Relaxed crystal structures

Na2FeScO4 (R-3m), relaxed in r2SCAN+U:
{"group": "R-3m", "cell": {"a": 3.097, "c": 32.176}, "sites": [["Fe", "3a", 0, 0, 0], ["Sc", "3b", 0, 0, 0.5], ["Na", "6c", 0, 0, 0.2512], ["O", "6c", 0, 0, 0.1318], ["O", "6c", 0, 0, 0.3664]]}
